Relaxed surfaces of Ni2SiO4 (Pnma)

Miller indices refer to the conventional cell with roughly a = 10.1 Å, b = 5.9 Å, c = 4.7 Å. A slab's termination, or an adsorbate's site, needn't be the most stable one. Unless it was free, the lattice is the bulk crystal's, which may come from another functional.

A (100) slab with F added as an adsorbate (1 F, 16 Ni, 32 O and 8 Si atoms, net moment 0.9 μB), relaxed in RPBE with the first 28 atoms held:
57
Lattice="6.0342 0 0 0 9.5931 0 0 0 23.8644" pbc="T T F"
Ni 1.509 0.238 6.158
Ni 1.509 5.034 6.158
O 3.185 1.019 6.379
O 5.866 1.019 6.379
O 3.185 5.816 6.379
O 5.866 5.816 6.379
Si 4.526 0.342 7.095
Si 4.526 5.139 7.095
O 4.526 3.52 7.199
O 4.526 8.317 7.199
O 1.509 3.705 7.564
O 1.509 8.501 7.564
Ni 3.053 2.405 8.071
Ni 5.998 2.405 8.071
Ni 3.053 7.202 8.071
Ni 5.998 7.202 8.071
O 4.526 1.073 8.635
O 4.526 5.869 8.635
O 1.509 1.265 9.063
Si 1.509 4.424 9.116
O 1.509 6.062 9.063
Si 1.509 9.22 9.116
O 0.18 3.696 9.802
O 2.837 3.696 9.802
O 0.18 8.492 9.802
O 2.837 8.492 9.802
Ni 4.526 4.762 10.417
Ni 4.526 9.558 10.417
Ni 1.509 2.354 10.952
Ni 1.511 7.151 10.951
O 3.198 1.299 11.582
O 5.855 1.299 11.582
O 3.203 6.097 11.58
O 5.854 6.097 11.582
Si 4.526 2.022 12.271
O 4.526 3.66 12.31
Si 4.528 6.821 12.274
O 4.526 8.46 12.307
O 1.509 3.469 12.716
O 1.511 8.265 12.705
Ni 0.031 4.792 13.3
Ni 2.986 4.793 13.298
Ni 0.023 9.579 13.299
Ni 2.998 9.578 13.304
O 4.527 1.298 13.819
O 4.524 6.101 13.821
O 1.51 1.103 14.147
O 1.508 5.901 14.142
Si 1.507 7.517 14.245
Si 1.509 2.722 14.252
O 0.132 8.193 14.898
O 2.882 8.187 14.908
O 0.165 3.399 14.951
O 2.854 3.399 14.953
Ni 4.526 2.635 15.244
Ni 4.527 7.307 15.382
F 4.619 6.498 16.961

A (100) slab with F added as an adsorbate (1 F, 16 Ni, 32 O and 8 Si atoms, net moment 1 μB), relaxed in RPBE with the first 28 atoms held:
57
Lattice="6.0342 0 0 0 9.5931 0 0 0 23.8644" pbc="T T F"
Ni 1.509 0.238 6.158
Ni 1.509 5.034 6.158
O 3.185 1.019 6.379
O 5.866 1.019 6.379
O 3.185 5.816 6.379
O 5.866 5.816 6.379
Si 4.526 0.342 7.095
Si 4.526 5.139 7.095
O 4.526 3.52 7.199
O 4.526 8.317 7.199
O 1.509 3.705 7.564
O 1.509 8.501 7.564
Ni 3.053 2.405 8.071
Ni 5.998 2.405 8.071
Ni 3.053 7.202 8.071
Ni 5.998 7.202 8.071
O 4.526 1.073 8.635
O 4.526 5.869 8.635
O 1.509 1.265 9.063
Si 1.509 4.424 9.116
O 1.509 6.062 9.063
Si 1.509 9.22 9.116
O 0.18 3.696 9.802
O 2.837 3.696 9.802
O 0.18 8.492 9.802
O 2.837 8.492 9.802
Ni 4.526 4.762 10.417
Ni 4.526 9.558 10.417
Ni 1.509 7.145 10.941
Ni 1.509 2.359 10.956
O 3.196 1.3 11.589
O 5.856 1.3 11.589
O 3.201 6.096 11.589
O 5.851 6.096 11.59
Si 4.526 2.021 12.279
O 4.526 3.658 12.331
Si 4.526 6.825 12.286
O 4.526 8.468 12.274
O 1.508 3.47 12.726
O 1.509 8.282 12.666
Ni 0.029 4.799 13.322
Ni 2.988 4.799 13.321
Ni 0.025 9.565 13.274
Ni 2.993 9.566 13.275
O 4.526 1.267 13.815
O 4.525 6.149 13.838
O 1.509 1.09 14.129
O 1.509 5.903 14.15
Si 1.509 7.521 14.21
Si 1.508 2.71 14.256
O 0.118 8.197 14.81
O 2.9 8.197 14.811
O 0.159 3.376 14.962
O 2.858 3.376 14.962
Ni 4.526 2.579 15.252
Ni 4.526 7.347 15.428
F 4.527 7.712 17.168

A (100) slab (16 Ni, 32 O and 8 Si atoms), relaxed in RPBE with the first 28 atoms held:
56
Lattice="6.0342 0 0 0 9.5931 0 0 0 23.8644" pbc="T T F"
Ni 1.509 0.238 6.158
Ni 1.509 5.034 6.158
O 3.185 1.019 6.379
O 5.866 1.019 6.379
O 3.185 5.816 6.379
O 5.866 5.816 6.379
Si 4.526 0.342 7.095
Si 4.526 5.139 7.095
O 4.526 3.52 7.199
O 4.526 8.317 7.199
O 1.509 3.705 7.564
O 1.509 8.501 7.564
Ni 3.053 2.405 8.071
Ni 5.998 2.405 8.071
Ni 3.053 7.202 8.071
Ni 5.998 7.202 8.071
O 4.526 1.073 8.635
O 4.526 5.869 8.635
O 1.509 1.265 9.063
Si 1.509 4.424 9.116
O 1.509 6.062 9.063
Si 1.509 9.22 9.116
O 0.18 3.696 9.802
O 2.837 3.696 9.802
O 0.18 8.492 9.802
O 2.837 8.492 9.802
Ni 4.526 4.762 10.417
Ni 4.526 9.558 10.417
Ni 1.509 2.356 10.954
Ni 1.509 7.153 10.954
O 3.197 1.302 11.582
O 5.854 1.302 11.582
O 3.197 6.097 11.582
O 5.854 6.098 11.582
Si 4.526 2.027 12.267
O 4.526 3.665 12.316
Si 4.526 6.822 12.267
O 4.526 8.46 12.315
O 1.509 3.469 12.742
O 1.509 8.267 12.741
Ni 0.036 0.005 13.303
Ni 2.981 0.005 13.303
Ni 0.036 4.802 13.303
Ni 2.981 4.802 13.303
O 4.526 1.307 13.816
O 4.526 6.102 13.816
O 1.509 1.12 14.177
O 1.509 5.918 14.176
Si 1.509 2.739 14.283
Si 1.509 7.537 14.282
O 0.168 3.416 14.999
O 2.849 3.416 14.999
O 0.168 8.214 14.998
O 2.849 8.214 14.998
Ni 4.526 2.638 15.221
Ni 4.526 7.434 15.219
